Relaxed structures from a DFT study of an ordered monolayer of the carboxylic acid C7H5F9O2 (R-COOH → RCOO* + H*, R = 1H,1H,2H,2H-perfluorohexyl, H* on a surface anion) on bare Cu2O(111)

They can include metastable forms, forms that only their symmetry keeps from distorting, and reference structures, such as a clean host or a free molecule. Many lattices were held, and may come from another functional. Learned potentials proposed many of the starting structures, and made any amorphous part.

A slab (7 C, 32 Cu, 9 F, 5 H and 18 O atoms), relaxed in rev-vdW-DF2 with the first 24 atoms held:
71
Lattice="0 10.3618 0 -5.9824 0 0 0 0 36" pbc="T T F"
O -2.482 1.739 1
O -5.474 6.92 1
Cu -1.04 2.603 1.627
Cu -4.031 7.784 1.627
Cu -2.604 0.077 1.687
Cu -3.858 2.662 1.716
Cu -5.595 5.258 1.687
Cu -0.867 7.843 1.716
O -5.477 3.472 2.111
O -2.486 8.653 2.111
Cu -2.011 4.684 2.224
Cu -5.002 9.865 2.224
O -0.15 0.395 3.472
O -3.141 5.576 3.472
Cu -5.933 3.676 3.914
Cu -2.941 8.857 3.914
Cu -4.649 1.229 4.211
Cu -1.657 1.218 4.158
Cu -4.649 6.399 4.158
Cu -1.658 6.41 4.211
Cu -3.211 3.872 4.253
Cu -0.219 9.053 4.253
O -3.14 2.11 4.836
O -0.149 7.291 4.836
O -0.277 3.871 5.767
O -3.202 8.971 5.784
Cu -1.685 9.889 6.412
Cu -0.223 2.155 6.504
Cu -4.762 4.694 6.532
Cu -1.765 4.705 6.543
Cu -4.686 9.857 6.483
Cu -3.25 7.266 6.559
Cu -3.174 2.004 6.682
Cu -0.309 7.296 6.679
O -0.184 0.412 7.147
O -3.272 5.537 7.291
O -3.23 1.92 8.539
O -0.491 7.292 8.526
Cu -4.771 2.89 8.882
Cu -0.383 5.47 8.853
Cu -0.808 10.279 8.884
Cu -1.699 2.812 9.054
Cu -3.56 5.414 9.128
Cu -2.024 8.137 9.148
Cu -4.955 8.213 9.084
Cu -3.298 0.176 9.166
O -0.237 3.779 9.654
O -3.488 8.896 9.924
H -5.876 4.053 10.74
O -3.653 5.515 10.977
F -0.693 1.629 11.908
O -5.474 4.456 11.862
C -4.444 5.205 11.93
F -0.136 7.542 11.968
F -1.799 9.573 12.315
F -4.899 9.999 12.276
H -3.565 7.734 12.402
C -1.069 1.282 13.161
C -5.538 7.894 13.177
C -4.095 5.805 13.279
C -4.13 7.343 13.265
C -5.603 9.448 13.315
C -1.045 10.088 13.332
F -2.333 1.724 13.361
H -3.06 5.504 13.511
F -0.251 1.883 14.051
H -4.76 5.395 14.05
F -0.372 7.367 14.168
H -3.666 7.734 14.183
F -4.979 9.795 14.487
F -1.654 9.795 14.519

A slab (32 Cu and 16 O atoms), relaxed in rev-vdW-DF2 with the first 24 atoms held:
48
Lattice="0 10.3618 0 -5.9824 0 0 0 0 36" pbc="T T F"
O -2.482 1.739 1
O -5.474 6.92 1
Cu -1.04 2.603 1.627
Cu -4.031 7.784 1.627
Cu -2.604 0.077 1.687
Cu -3.858 2.662 1.716
Cu -5.595 5.258 1.687
Cu -0.867 7.843 1.716
O -5.477 3.472 2.111
O -2.486 8.653 2.111
Cu -2.011 4.684 2.224
Cu -5.002 9.865 2.224
O -0.15 0.395 3.472
O -3.141 5.576 3.472
Cu -5.933 3.676 3.914
Cu -2.941 8.857 3.914
Cu -4.649 1.229 4.211
Cu -1.657 1.218 4.158
Cu -4.649 6.399 4.158
Cu -1.658 6.41 4.211
Cu -3.211 3.872 4.253
Cu -0.219 9.053 4.253
O -3.14 2.11 4.836
O -0.149 7.291 4.836
O -0.244 3.796 5.765
O -3.24 8.977 5.764
Cu -4.709 4.698 6.394
Cu -1.72 9.878 6.39
Cu -0.251 2.082 6.505
Cu -1.741 4.659 6.458
Cu -3.242 7.266 6.507
Cu -4.739 9.836 6.46
Cu -3.233 1.875 6.688
Cu -0.246 7.062 6.688
O -0.229 0.354 7.188
O -3.214 5.538 7.186
O -3.341 1.53 8.535
O -0.349 6.725 8.536
Cu -3.594 4.423 8.685
Cu -0.615 9.617 8.697
Cu -1.855 2.532 9.036
Cu -0.243 4.928 9.035
Cu -3.241 10.098 9.047
Cu -4.869 2.431 9.089
Cu -1.877 7.616 9.107
Cu -4.842 7.712 9.053
O -0.353 3.262 9.764
O -3.343 8.437 9.791
